Relaxed surfaces of Bi3AsTe3S3 (R3m)

Miller indices refer to the conventional cell with roughly a = 4.2 Å, c = 60.5 Å. A slab's termination, or an adsorbate's site, needn't be the most stable one. Unless it was free, the lattice is the bulk crystal's, which may come from another functional.

A (11-20) slab (4 As, 12 Bi, 12 S and 12 Te atoms), relaxed in r2SCAN+rVV10 with the first 20 atoms held:
40
Lattice="7.1174 0 0 2.3725 19.6297 0 0 0 20.6239" pbc="T T F"
Bi 3.559 0.01 9.285
S 5.931 1.415 9.285
Te 1.186 4.361 9.285
Bi 3.559 6.188 9.285
S 5.931 8.033 9.285
Bi 1.186 9.799 9.285
Te 3.559 11.651 9.285
Te 5.931 14.786 9.285
As 8.304 16.329 9.285
S 3.559 17.876 9.285
Bi 7.117 0.01 11.339
S 2.372 1.415 11.339
Te 4.745 4.361 11.339
Bi 7.117 6.188 11.339
S 2.372 8.033 11.339
Bi 4.745 9.799 11.339
Te 7.117 11.651 11.339
Te 2.372 14.786 11.339
As 4.745 16.329 11.339
S 7.117 17.876 11.339
Te 4.652 4.686 7.039
Te 7.225 11.359 7.064
Bi 7.066 6.249 7.426
Bi 4.79 9.765 7.426
Te 2.395 14.854 7.435
Bi 0.052 0.045 7.483
S 2.336 1.304 7.455
S 2.39 8.023 7.626
As 4.55 16.371 7.689
S 7.304 17.833 7.719
As 8.108 16.371 12.935
S 3.746 17.833 12.905
S 5.949 8.023 12.998
Bi 3.611 0.045 13.141
S 5.895 1.304 13.169
Bi 3.507 6.249 13.198
Bi 1.231 9.765 13.198
Te 5.954 14.854 13.188
Te 1.093 4.686 13.585
Te 3.666 11.359 13.56

A (11-20) slab with H added as an adsorbate (4 As, 12 Bi, 1 H, 12 S and 12 Te atoms), relaxed in r2SCAN+rVV10 with the first 20 atoms held:
41
Lattice="7.1174 0 0 2.3725 19.6297 0 0 0 20.6239" pbc="T T F"
Te 4.652 4.686 5.789
Te 7.225 11.359 5.814
Bi 0.052 0.045 6.233
S 2.336 1.304 6.205
Bi 7.066 6.249 6.176
Bi 4.79 9.765 6.176
Te 2.395 14.854 6.185
S 2.39 8.023 6.376
As 4.55 16.371 6.439
S 7.304 17.833 6.469
Bi 3.559 0.01 8.035
S 5.931 1.415 8.035
Te 1.186 4.361 8.035
Bi 3.559 6.188 8.035
S 5.931 8.033 8.035
Bi 1.186 9.799 8.035
Te 3.559 11.651 8.035
Te 5.931 14.786 8.035
As 8.304 16.329 8.035
S 3.559 17.876 8.035
Bi 0.154 0.024 10.302
S 7.254 17.894 10.42
Te 4.616 4.434 10.534
Bi 7.054 6.146 10.515
Bi 4.872 9.908 10.529
S 2.554 1.368 10.595
Te 7.325 11.6 10.569
Te 2.289 14.699 10.63
As 4.437 16.304 10.59
S 2.427 8.007 10.752
H 5.623 2.317 11.822
As 7.963 16.409 12.027
S 5.967 8.024 12.08
S 3.579 17.91 12.084
Te 5.798 14.89 12.307
Bi 5.934 19.499 12.344
S 5.993 1.218 12.527
Bi 3.472 6.271 12.46
Bi 1.349 9.739 12.457
Te 1.023 4.684 12.738
Te 3.795 11.342 12.778

A (11-20) slab with H added as an adsorbate (4 As, 12 Bi, 1 H, 12 S and 12 Te atoms), relaxed in r2SCAN+rVV10 with the first 20 atoms held:
41
Lattice="7.1174 0 0 2.3725 19.6297 0 0 0 20.6239" pbc="T T F"
Te 4.652 4.686 5.789
Te 7.225 11.359 5.814
Bi 0.052 0.045 6.233
S 2.336 1.304 6.205
Bi 7.066 6.249 6.176
Bi 4.79 9.765 6.176
Te 2.395 14.854 6.185
S 2.39 8.023 6.376
As 4.55 16.371 6.439
S 7.304 17.833 6.469
Bi 3.559 0.01 8.035
S 5.931 1.415 8.035
Te 1.186 4.361 8.035
Bi 3.559 6.188 8.035
S 5.931 8.033 8.035
Bi 1.186 9.799 8.035
Te 3.559 11.651 8.035
Te 5.931 14.786 8.035
As 8.304 16.329 8.035
S 3.559 17.876 8.035
Bi 0.184 0.14 10.435
Bi 7.055 6.275 10.354
Bi 4.852 10.001 10.387
S 2.532 1.528 10.499
Te 7.282 11.718 10.453
S 2.377 8.162 10.576
S 7.158 17.966 10.603
Te 4.617 4.58 10.685
Te 2.229 14.788 10.795
As 4.392 16.399 10.781
H 1.614 3.561 11.9
S 6.003 8.028 12.098
Bi 3.831 0.174 12.238
S 6.07 1.499 12.181
As 7.913 16.455 12.201
S 3.638 18.01 12.199
Bi 1.363 9.862 12.327
Te 5.766 14.902 12.42
Bi 3.689 6.59 12.479
Te 3.811 11.402 12.692
Te 1.077 4.843 12.826

A (11-20) slab with H added as an adsorbate (4 As, 12 Bi, 1 H, 12 S and 12 Te atoms, net moment 1 μB), relaxed in r2SCAN+rVV10 with the first 20 atoms held:
41
Lattice="7.1174 0 0 2.3725 19.6297 0 0 0 20.6239" pbc="T T F"
Te 4.652 4.686 5.789
Te 7.225 11.359 5.814
Bi 0.052 0.045 6.233
S 2.336 1.304 6.205
Bi 7.066 6.249 6.176
Bi 4.79 9.765 6.176
Te 2.395 14.854 6.185
S 2.39 8.023 6.376
As 4.55 16.371 6.439
S 7.304 17.833 6.469
Bi 3.559 0.01 8.035
S 5.931 1.415 8.035
Te 1.186 4.361 8.035
Bi 3.559 6.188 8.035
S 5.931 8.033 8.035
Bi 1.186 9.799 8.035
Te 3.559 11.651 8.035
Te 5.931 14.786 8.035
As 8.304 16.329 8.035
S 3.559 17.876 8.035
S 2.35 1.512 10.28
Bi 0.018 0.026 10.399
Bi 4.79 9.95 10.435
Bi 7 6.102 10.487
Te 7.217 11.658 10.473
S 6.974 18.041 10.478
Te 4.569 4.417 10.555
Te 2.564 14.536 10.601
S 2.375 8.032 10.66
As 4.721 16.481 10.745
Bi 3.67 0.189 12.062
S 5.997 1.467 12.105
S 5.951 8.115 12.066
S 3.711 17.913 12.16
Bi 1.183 9.726 12.3
Te 5.882 14.714 12.347
Bi 3.404 6.291 12.404
Te 3.543 11.703 12.408
As 8.275 15.717 12.516
Te 1.002 4.677 12.709
H 8.626 14.587 13.495

A (11-20) slab (4 As, 12 Bi, 12 S and 12 Te atoms), relaxed in r2SCAN+rVV10 with the first 20 atoms held:
40
Lattice="7.1174 0 0 2.3725 19.6297 0 0 0 20.6239" pbc="T T F"
Te 4.652 4.686 5.789
Te 7.225 11.359 5.814
Bi 0.052 0.045 6.233
S 2.336 1.304 6.205
Bi 7.066 6.249 6.176
Bi 4.79 9.765 6.176
Te 2.395 14.854 6.185
S 2.39 8.023 6.376
As 4.55 16.371 6.439
S 7.304 17.833 6.469
Bi 3.559 0.01 8.035
S 5.931 1.415 8.035
Te 1.186 4.361 8.035
Bi 3.559 6.188 8.035
S 5.931 8.033 8.035
Bi 1.186 9.799 8.035
Te 3.559 11.651 8.035
Te 5.931 14.786 8.035
As 8.304 16.329 8.035
S 3.559 17.876 8.035
Bi 0.155 0.116 10.455
S 2.502 1.484 10.48
Bi 7.021 6.135 10.525
Bi 4.858 9.905 10.521
Te 7.292 11.628 10.524
Te 4.575 4.459 10.58
S 7.114 17.929 10.603
S 2.389 8.053 10.723
Te 2.186 14.754 10.787
As 4.344 16.373 10.779
S 5.968 8.044 12.081
Bi 3.791 0.148 12.235
S 6.031 1.463 12.207
As 7.863 16.415 12.195
S 3.592 17.964 12.209
Bi 3.43 6.325 12.449
Bi 1.317 9.777 12.424
Te 5.723 14.846 12.385
Te 3.779 11.373 12.745
Te 1.009 4.704 12.756

A (11-20) slab (4 As, 12 Bi, 12 S and 12 Te atoms), relaxed in HSE06+D4 with the first 20 atoms held:
40
Lattice="7.1174 0 0 2.3725 19.6297 0 0 0 20.6239" pbc="T T F"
Te 4.652 4.686 5.789
Te 7.225 11.359 5.814
Bi 0.052 0.045 6.233
S 2.336 1.304 6.205
Bi 7.066 6.249 6.176
Bi 4.79 9.765 6.176
Te 2.395 14.854 6.185
S 2.39 8.023 6.376
As 4.55 16.371 6.439
S 7.304 17.833 6.469
Bi 3.559 0.01 8.035
S 5.931 1.415 8.035
Te 1.186 4.361 8.035
Bi 3.559 6.188 8.035
S 5.931 8.033 8.035
Bi 1.186 9.799 8.035
Te 3.559 11.651 8.035
Te 5.931 14.786 8.035
As 8.304 16.329 8.035
S 3.559 17.876 8.035
Bi 0.2 0.132 10.393
S 2.536 1.481 10.446
Te 4.633 4.504 10.549
Bi 7.048 6.19 10.453
Bi 4.9 9.906 10.453
Te 7.318 11.628 10.496
S 7.158 17.942 10.507
S 2.432 8.076 10.658
Te 2.259 14.802 10.709
As 4.404 16.407 10.655
S 6.004 8.07 12.016
S 6.056 1.444 12.139
As 7.93 16.458 12.094
S 3.624 17.967 12.102
Bi 3.841 0.129 12.156
Te 5.797 14.899 12.257
Bi 3.465 6.366 12.377
Bi 1.364 9.784 12.351
Te 1.068 4.729 12.624
Te 3.793 11.406 12.614

A (11-20) slab with H added as an adsorbate (4 As, 12 Bi, 1 H, 12 S and 12 Te atoms, net moment 1 μB), relaxed in HSE06+D4 with the first 20 atoms held:
41
Lattice="7.1174 0 0 2.3725 19.6297 0 0 0 20.6239" pbc="T T F"
Te 4.652 4.686 5.789
Te 7.225 11.359 5.814
Bi 0.052 0.045 6.233
S 2.336 1.304 6.205
Bi 7.066 6.249 6.176
Bi 4.79 9.765 6.176
Te 2.395 14.854 6.185
S 2.39 8.023 6.376
As 4.55 16.371 6.439
S 7.304 17.833 6.469
Bi 3.559 0.01 8.035
S 5.931 1.415 8.035
Te 1.186 4.361 8.035
Bi 3.559 6.188 8.035
S 5.931 8.033 8.035
Bi 1.186 9.799 8.035
Te 3.559 11.651 8.035
Te 5.931 14.786 8.035
As 8.304 16.329 8.035
S 3.559 17.876 8.035
Bi 0.174 0.017 10.266
Bi 7.054 6.185 10.437
S 7.273 17.914 10.358
S 2.587 1.339 10.523
Te 4.654 4.456 10.498
Bi 4.893 9.886 10.455
Te 7.321 11.583 10.544
As 4.486 16.359 10.508
Te 2.343 14.764 10.564
S 2.44 8.007 10.679
H 5.637 2.268 11.756
As 8.003 16.44 11.949
S 5.973 8.028 12.014
S 3.586 17.897 12.014
Te 5.85 14.907 12.165
Bi 5.953 19.462 12.265
S 6.011 1.163 12.441
Bi 3.479 6.288 12.373
Bi 1.368 9.72 12.375
Te 1.06 4.672 12.581
Te 3.775 11.361 12.627

A (11-20) slab with H added as an adsorbate (4 As, 12 Bi, 1 H, 12 S and 12 Te atoms, net moment 1 μB), relaxed in HSE06+D4 with the first 20 atoms held:
41
Lattice="7.1174 0 0 2.3725 19.6297 0 0 0 20.6239" pbc="T T F"
Te 4.652 4.686 5.789
Te 7.225 11.359 5.814
Bi 0.052 0.045 6.233
S 2.336 1.304 6.205
Bi 7.066 6.249 6.176
Bi 4.79 9.765 6.176
Te 2.395 14.854 6.185
S 2.39 8.023 6.376
As 4.55 16.371 6.439
S 7.304 17.833 6.469
Bi 3.559 0.01 8.035
S 5.931 1.415 8.035
Te 1.186 4.361 8.035
Bi 3.559 6.188 8.035
S 5.931 8.033 8.035
Bi 1.186 9.799 8.035
Te 3.559 11.651 8.035
Te 5.931 14.786 8.035
As 8.304 16.329 8.035
S 3.559 17.876 8.035
S 2.314 1.472 10.247
Bi 0.002 0 10.344
Bi 7.011 6.139 10.423
Bi 4.815 9.943 10.37
Te 7.214 11.655 10.426
S 6.942 18.014 10.412
Te 4.597 4.457 10.54
Te 2.582 14.534 10.476
S 2.385 8.053 10.598
As 4.71 16.486 10.624
Bi 3.65 0.146 11.995
S 5.954 1.428 12.023
S 5.982 8.134 12
S 3.695 17.879 12.067
Bi 1.199 9.735 12.226
Te 5.893 14.706 12.177
Bi 3.412 6.338 12.336
Te 3.529 11.73 12.263
As 8.277 15.708 12.367
Te 1.039 4.703 12.601
H 8.62 14.583 13.358
